Relaxed crystal structures

CsRuP (P4/nmm), relaxed in r2SCAN+rVV10:
{"group": "P4/nmm", "origin": 2, "cell": {"a": 4.037, "c": 11.962}, "sites": [["Cs", "2c", 0.25, 0.25, 0.2701], ["Ru", "2a", 0.75, 0.25, 0], ["P", "2c", 0.25, 0.25, 0.905]]}

SrRu2P2 (I4/mmm), relaxed in r2SCAN+rVV10:
{"group": "I4/mmm", "cell": {"a": 4.028, "c": 11.157}, "sites": [["Sr", "2a", 0, 0, 0], ["Ru", "4d", 0, 0.5, 0.25], ["P", "4e", 0, 0, 0.3511]]}

SrRuP (P213), relaxed in r2SCAN+rVV10:
{"group": "P2_13", "cell": {"a": 6.329}, "sites": [["Sr", "4a", 0.1247, 0.1247, 0.1247], ["Ru", "4a", 0.4049, 0.4049, 0.4049], ["P", "4a", 0.8398, 0.8398, 0.8398]]}

KRuP (P213), relaxed in r2SCAN+rVV10:
{"group": "P2_13", "cell": {"a": 6.372}, "sites": [["K", "4a", 0.127, 0.127, 0.127], ["Ru", "4a", 0.3977, 0.3977, 0.3977], ["P", "4a", 0.8491, 0.8491, 0.8491]]}

Rb3Ru4P5 (Im-3m), relaxed in r2SCAN+rVV10:
{"group": "Im-3m", "cell": {"a": 10.375}, "sites": [["Rb", "12d", 0.25, 0, 0.5], ["Ru", "16f", 0.1332, 0.1332, 0.1332], ["P", "12e", 0.2597, 0, 0], ["P", "8c", 0.25, 0.25, 0.25]]}

K3Ru4P5 (C2/m), relaxed in r2SCAN+rVV10:
{"group": "C2/m", "cell": {"a": 13.416, "b": 3.936, "c": 11.608, "beta": 123.44}, "sites": [["K", "4i", 0.4015, 0, 0.1333], ["K", "2d", 0, 0.5, 0.5], ["Ru", "4i", 0.1604, 0, 0.1974], ["Ru", "4i", 0.7232, 0, 0.4005], ["P", "2a", 0, 0, 0], ["P", "4i", 0.76, 0, 0.2318], ["P", "4i", 0.1187, 0, 0.3709]]}

CsRu2P2 (I4/mmm), relaxed in r2SCAN+rVV10:
{"group": "I4/mmm", "cell": {"a": 4.024, "c": 13.87}, "sites": [["Cs", "2a", 0, 0, 0], ["Ru", "4d", 0, 0.5, 0.25], ["P", "4e", 0, 0, 0.3298]]}

Cs3Ru4P5 (C2/m), relaxed in r2SCAN+rVV10:
{"group": "C2/m", "cell": {"a": 14.843, "b": 3.969, "c": 12.286, "beta": 126.99}, "sites": [["Cs", "4i", 0.3906, 0, 0.1292], ["Cs", "2d", 0, 0.5, 0.5], ["Ru", "4i", 0.1521, 0, 0.2009], ["Ru", "4i", 0.7188, 0, 0.4014], ["P", "2a", 0, 0, 0], ["P", "4i", 0.7429, 0, 0.2362], ["P", "4i", 0.1246, 0, 0.3723]]}

Cs3Ru4P5 (C2/m), relaxed in r2SCAN:
{"group": "C2/m", "cell": {"a": 15.035, "b": 3.99, "c": 12.357, "beta": 127.22}, "sites": [["Cs", "4i", 0.3921, 0, 0.1295], ["Cs", "2d", 0, 0.5, 0.5], ["Ru", "4i", 0.1513, 0, 0.2006], ["Ru", "4i", 0.7182, 0, 0.4013], ["P", "2a", 0, 0, 0], ["P", "4i", 0.7405, 0, 0.236], ["P", "4i", 0.1259, 0, 0.3729]]}

K5Ru8P9 (C2/m), relaxed in r2SCAN+rVV10:
{"group": "C2/m", "cell": {"a": 13.145, "b": 3.984, "c": 19.43, "beta": 117.21}, "sites": [["K", "4i", 0.3859, 0, 0.0737], ["K", "4i", 0.4433, 0, 0.2832], ["K", "2d", 0, 0.5, 0.5], ["Ru", "4i", 0.1404, 0, 0.1115], ["Ru", "4i", 0.6768, 0, 0.2238], ["Ru", "4i", 0.2082, 0, 0.3346], ["Ru", "4i", 0.7375, 0, 0.445], ["P", "2a", 0, 0, 0], ["P", "4i", 0.7353, 0, 0.131], ["P", "4i", 0.0765, 0, 0.2071], ["P", "4i", 0.8057, 0, 0.3547], ["P", "4i", 0.1409, 0, 0.4248]]}

LaRu2P2 (I4/mmm), relaxed in r2SCAN+rVV10:
{"group": "I4/mmm", "cell": {"a": 4.021, "c": 10.864}, "sites": [["La", "2a", 0, 0, 0], ["Ru", "4d", 0, 0.5, 0.25], ["P", "4e", 0, 0, 0.3558]]}

K3Ru4P5 (P21/m), relaxed in r2SCAN+rVV10:
{"group": "P2_1/m", "cell": {"a": 14.159, "b": 5.642, "c": 6.788, "beta": 101.39}, "sites": [["K", "2e", 0.2614, 0.25, 0.3839], ["K", "2e", 0.9124, 0.25, 0.5426], ["K", "2e", 0.5331, 0.25, 0.7406], ["Ru", "4f", 0.9063, 0.0003, 0.0404], ["Ru", "4f", 0.7183, 0.0008, 0.1183], ["P", "2e", 0.0312, 0.25, 0.1683], ["P", "2e", 0.7821, 0.25, 0.9023], ["P", "2e", 0.1525, 0.25, 0.7452], ["P", "2e", 0.6602, 0.25, 0.3195], ["P", "2e", 0.39, 0.25, 0.0431]]}

K3Ru4P5 (Cmcm), relaxed in r2SCAN+rVV10:
{"group": "Cmcm", "cell": {"a": 3.994, "b": 16.821, "c": 16.922}, "sites": [["K", "4c", 0, 0.7439, 0.25], ["K", "8f", 0, 0.5773, 0.0824], ["Ru", "8f", 0, 0.3728, 0.1279], ["Ru", "8f", 0, 0.7895, 0.0427], ["P", "4c", 0, 0.3984, 0.25], ["P", "8f", 0, 0.9181, 0.0815], ["P", "8f", 0, 0.2364, 0.092]]}
